Relaxed crystal structures

Mo3CrC3 (P63/mmc), relaxed in r2SCAN:
{"group": "P6_3/mmc", "cell": {"a": 5.754, "c": 5.239}, "sites": [["Mo", "6h", 0.8381, 0.6762, 0.25], ["Cr", "2c", "1/3", "2/3", 0.25], ["C", "6g", 0.5, 0, 0]]}

Mo3CrC3 (Amm2), relaxed in r2SCAN:
{"group": "Amm2", "cell": {"a": 2.896, "b": 2.814, "c": 18.886}, "sites": [["Mo", "2a", 0, 0, 0], ["C", "2b", 0.5, 0.5, 0.0405], ["Mo", "2b", 0.5, 0, 0.1315], ["C", "2a", 0, 0.5, 0.1761], ["Mo", "2a", 0, 0, 0.2648], ["C", "2b", 0.5, 0.5, 0.3102], ["Cr", "2b", 0.5, 0, 0.3908]]}

Mo3CrC3 (Pmn21), relaxed in r2SCAN:
{"group": "Pmn2_1", "cell": {"a": 2.934, "b": 10.108, "c": 5.047}, "sites": [["Mo", "2a", 0, 0.0003, 0.0033], ["Mo", "2a", 0, 0.2789, 0.01], ["Mo", "2a", 0, 0.7234, 0], ["C", "2a", 0, 0.1369, 0.3351], ["C", "2a", 0, 0.8588, 0.3411], ["Cr", "2a", 0, 0.4988, 0.3154], ["C", "2a", 0, 0.4075, 0.6627]]}

Mo3CrC3 (Pmm2), relaxed in r2SCAN:
{"group": "Pmm2", "cell": {"a": 2.917, "b": 2.829, "c": 36.251}, "sites": [["Mo", "1a", 0, 0, 0.0008], ["C", "1d", 0.5, 0.5, 0.0213], ["Mo", "1c", 0.5, 0, 0.0689], ["C", "1b", 0, 0.5, 0.092], ["Mo", "1a", 0, 0, 0.1383], ["C", "1d", 0.5, 0.5, 0.1614], ["Mo", "1c", 0.5, 0, 0.2078], ["C", "1b", 0, 0.5, 0.2308], ["Mo", "1a", 0, 0, 0.2771], ["C", "1d", 0.5, 0.5, 0.3002], ["Mo", "1c", 0.5, 0, 0.3465], ["C", "1b", 0, 0.5, 0.3696], ["Mo", "1a", 0, 0, 0.4159], ["C", "1d", 0.5, 0.5, 0.439], ["Mo", "1c", 0.5, 0, 0.4853], ["C", "1b", 0, 0.5, 0.5084], ["Mo", "1a", 0, 0, 0.5548], ["C", "1d", 0.5, 0.5, 0.5779], ["Mo", "1c", 0.5, 0, 0.6242], ["C", "1b", 0, 0.5, 0.6472], ["Mo", "1a", 0, 0, 0.6935], ["C", "1d", 0.5, 0.5, 0.7168], ["Mo", "1c", 0.5, 0, 0.7629], ["C", "1b", 0, 0.5, 0.7871], ["Cr", "1a", 0, 0, 0.8276], ["Cr", "1d", 0.5, 0.5, 0.8713], ["Cr", "1a", 0, 0, 0.9122], ["Cr", "1d", 0.5, 0.5, 0.9528]]}

Mo3CrC3 (Amm2), relaxed in r2SCAN:
{"group": "Amm2", "cell": {"a": 2.906, "b": 2.826, "c": 90.453}, "sites": [["Cr", "2a", 0, 0, 0], ["C", "2b", 0.5, 0.5, 0.0066], ["Mo", "2b", 0.5, 0, 0.0256], ["C", "2a", 0, 0.5, 0.0349], ["Mo", "2a", 0, 0, 0.0536], ["C", "2b", 0.5, 0.5, 0.0628], ["Mo", "2b", 0.5, 0, 0.0814], ["C", "2a", 0, 0.5, 0.0907], ["Mo", "2a", 0, 0, 0.1093], ["C", "2b", 0.5, 0.5, 0.1186], ["Mo", "2b", 0.5, 0, 0.1372], ["C", "2a", 0, 0.5, 0.1464], ["Mo", "2a", 0, 0, 0.165], ["C", "2b", 0.5, 0.5, 0.1743], ["Mo", "2b", 0.5, 0, 0.1929], ["C", "2a", 0, 0.5, 0.2022], ["Mo", "2a", 0, 0, 0.2208], ["C", "2b", 0.5, 0.5, 0.23], ["Mo", "2b", 0.5, 0, 0.2486], ["C", "2a", 0, 0.5, 0.2579], ["Mo", "2a", 0, 0, 0.2765], ["C", "2b", 0.5, 0.5, 0.2858], ["Mo", "2b", 0.5, 0, 0.3043], ["C", "2a", 0, 0.5, 0.3136], ["Mo", "2a", 0, 0, 0.3322], ["C", "2b", 0.5, 0.5, 0.3415], ["Mo", "2b", 0.5, 0, 0.3601], ["C", "2a", 0, 0.5, 0.3694], ["Mo", "2a", 0, 0, 0.3878], ["C", "2b", 0.5, 0.5, 0.3974], ["Mo", "2b", 0.5, 0, 0.4154], ["Cr", "2a", 0, 0.5, 0.4343], ["Cr", "2b", 0.5, 0, 0.4501], ["Cr", "2a", 0, 0.5, 0.4667], ["Cr", "2b", 0.5, 0, 0.4825]]}

Mo3CrC3 (Pmmn), relaxed in r2SCAN:
{"group": "Pmmn", "origin": 2, "cell": {"a": 2.909, "b": 2.814, "c": 18.26}, "sites": [["Cr", "2a", 0.25, 0.25, 0.0466], ["C", "2a", 0.25, 0.25, 0.9222], ["Mo", "2b", 0.25, 0.75, 0.8283], ["C", "2b", 0.25, 0.75, 0.2185], ["Mo", "2a", 0.25, 0.25, 0.3099], ["C", "2a", 0.25, 0.25, 0.6427], ["Mo", "2b", 0.25, 0.75, 0.5538]]}

Mo3CrC3 (Pmm2), relaxed in r2SCAN:
{"group": "Pmm2", "cell": {"a": 2.91, "b": 2.827, "c": 90.399}, "sites": [["Cr", "1a", 0, 0, 0], ["C", "1d", 0.5, 0.5, 0.0065], ["Mo", "1c", 0.5, 0, 0.0256], ["C", "1b", 0, 0.5, 0.0349], ["Mo", "1a", 0, 0, 0.0535], ["C", "1d", 0.5, 0.5, 0.0628], ["Mo", "1c", 0.5, 0, 0.0814], ["C", "1b", 0, 0.5, 0.0907], ["Mo", "1a", 0, 0, 0.1092], ["C", "1d", 0.5, 0.5, 0.1185], ["Mo", "1c", 0.5, 0, 0.1371], ["C", "1b", 0, 0.5, 0.1464], ["Mo", "1a", 0, 0, 0.165], ["C", "1d", 0.5, 0.5, 0.1743], ["Mo", "1c", 0.5, 0, 0.1928], ["C", "1b", 0, 0.5, 0.2021], ["Mo", "1a", 0, 0, 0.2207], ["C", "1d", 0.5, 0.5, 0.23], ["Mo", "1c", 0.5, 0, 0.2486], ["C", "1b", 0, 0.5, 0.2579], ["Mo", "1a", 0, 0, 0.2764], ["C", "1d", 0.5, 0.5, 0.2857], ["Mo", "1c", 0.5, 0, 0.3043], ["C", "1b", 0, 0.5, 0.3136], ["Mo", "1a", 0, 0, 0.3322], ["C", "1d", 0.5, 0.5, 0.3415], ["Mo", "1c", 0.5, 0, 0.36], ["C", "1b", 0, 0.5, 0.3693], ["Mo", "1a", 0, 0, 0.3879], ["C", "1d", 0.5, 0.5, 0.3972], ["Mo", "1c", 0.5, 0, 0.4158], ["C", "1b", 0, 0.5, 0.4251], ["Mo", "1a", 0, 0, 0.4437], ["C", "1d", 0.5, 0.5, 0.4529], ["Mo", "1c", 0.5, 0, 0.4715], ["C", "1b", 0, 0.5, 0.4808], ["Mo", "1a", 0, 0, 0.4994], ["C", "1d", 0.5, 0.5, 0.5087], ["Mo", "1c", 0.5, 0, 0.5273], ["C", "1b", 0, 0.5, 0.5365], ["Mo", "1a", 0, 0, 0.5551], ["C", "1d", 0.5, 0.5, 0.5644], ["Mo", "1c", 0.5, 0, 0.583], ["C", "1b", 0, 0.5, 0.5923], ["Mo", "1a", 0, 0, 0.6109], ["C", "1d", 0.5, 0.5, 0.6201], ["Mo", "1c", 0.5, 0, 0.6387], ["C", "1b", 0, 0.5, 0.648], ["Mo", "1a", 0, 0, 0.6666], ["C", "1d", 0.5, 0.5, 0.6759], ["Mo", "1c", 0.5, 0, 0.6944], ["C", "1b", 0, 0.5, 0.7037], ["Mo", "1a", 0, 0, 0.7223], ["C", "1d", 0.5, 0.5, 0.7316], ["Mo", "1c", 0.5, 0, 0.7502], ["C", "1b", 0, 0.5, 0.7594], ["Mo", "1a", 0, 0, 0.778], ["C", "1d", 0.5, 0.5, 0.7873], ["Mo", "1c", 0.5, 0, 0.8058], ["C", "1b", 0, 0.5, 0.8153], ["Mo", "1a", 0, 0, 0.8334], ["Cr", "1d", 0.5, 0.5, 0.8523], ["Cr", "1a", 0, 0, 0.8681], ["Cr", "1d", 0.5, 0.5, 0.8846], ["Cr", "1a", 0, 0, 0.901], ["Cr", "1d", 0.5, 0.5, 0.9174], ["Cr", "1a", 0, 0, 0.9338], ["Cr", "1d", 0.5, 0.5, 0.9502], ["Cr", "1a", 0, 0, 0.9667], ["Cr", "1d", 0.5, 0.5, 0.9825]]}

Mo4C3 (Pmn21), no spin, relaxed in r2SCAN:
{"group": "Pmn2_1", "cell": {"a": 2.977, "b": 10.325, "c": 5.139}, "sites": [["Mo", "2a", 0, 0.0005, 0.0033], ["Mo", "2a", 0, 0.2722, 0.0141], ["Mo", "2a", 0, 0.7312, -0.0036], ["C", "2a", 0, 0.1321, 0.3341], ["C", "2a", 0, 0.8628, 0.3426], ["Mo", "2a", 0, 0.5003, 0.3209], ["C", "2a", 0, 0.3881, 0.6643]]}

Mo3CrC3 (Pca21), relaxed in r2SCAN:
{"group": "Pca2_1", "cell": {"a": 5.822, "b": 10.112, "c": 5.079}, "sites": [["Mo", "4a", 0.1248, 0.0003, -0.0002], ["Mo", "4a", 0.1207, 0.2773, 0], ["Mo", "4a", 0.1305, 0.7217, -0.0016], ["C", "4a", 0.1243, 0.1397, 0.334], ["C", "4a", 0.1261, 0.8618, 0.3306], ["Cr", "4a", 0.137, 0.5028, 0.3437], ["C", "4a", 0.1218, 0.4081, 0.669]]}

Mo3CrC3 (Pmn21), relaxed in r2SCAN:
{"group": "Pmn2_1", "cell": {"a": 2.934, "b": 20.448, "c": 5.05}, "sites": [["Mo", "2a", 0, 0, 0], ["Mo", "2a", 0, 0.1376, -0.0004], ["Mo", "2a", 0, 0.2742, 0.0047], ["Mo", "2a", 0, 0.6125, 0.6995], ["Mo", "2a", 0, 0.7246, 0.9947], ["Mo", "2a", 0, 0.8622, 0.0004], ["Cr", "2a", 0, 0.3865, 0.6861], ["Cr", "2a", 0, 0.4972, 0.0085], ["C", "2a", 0, 0.069, 0.6665], ["C", "2a", 0, 0.2074, 0.6631], ["C", "2a", 0, 0.4478, 0.3719], ["C", "2a", 0, 0.6606, 0.334], ["C", "2a", 0, 0.7941, 0.6683], ["C", "2a", 0, 0.931, 0.666]]}

Mo4C3 (Pmn21), no spin, relaxed in r2SCAN:
{"group": "Pmn2_1", "cell": {"a": 2.964, "b": 20.756, "c": 5.121}, "sites": [["Mo", "2a", 0, 0, 0.0108], ["Mo", "2a", 0, 0.135, 0.0099], ["Mo", "2a", 0, 0.2689, 0.0197], ["Mo", "2a", 0, 0.6186, 0.697], ["Mo", "2a", 0, 0.7298, 1], ["Mo", "2a", 0, 0.8648, 0.0115], ["Mo", "2a", 0, 0.3836, 0.6852], ["Mo", "2a", 0, 0.4975, -0.008], ["C", "2a", 0, 0.0676, 0.6775], ["C", "2a", 0, 0.2033, 0.673], ["C", "2a", 0, 0.443, 0.3444], ["C", "2a", 0, 0.6709, 0.3477], ["C", "2a", 0, 0.7988, 0.6803], ["C", "2a", 0, 0.9324, 0.6769]]}
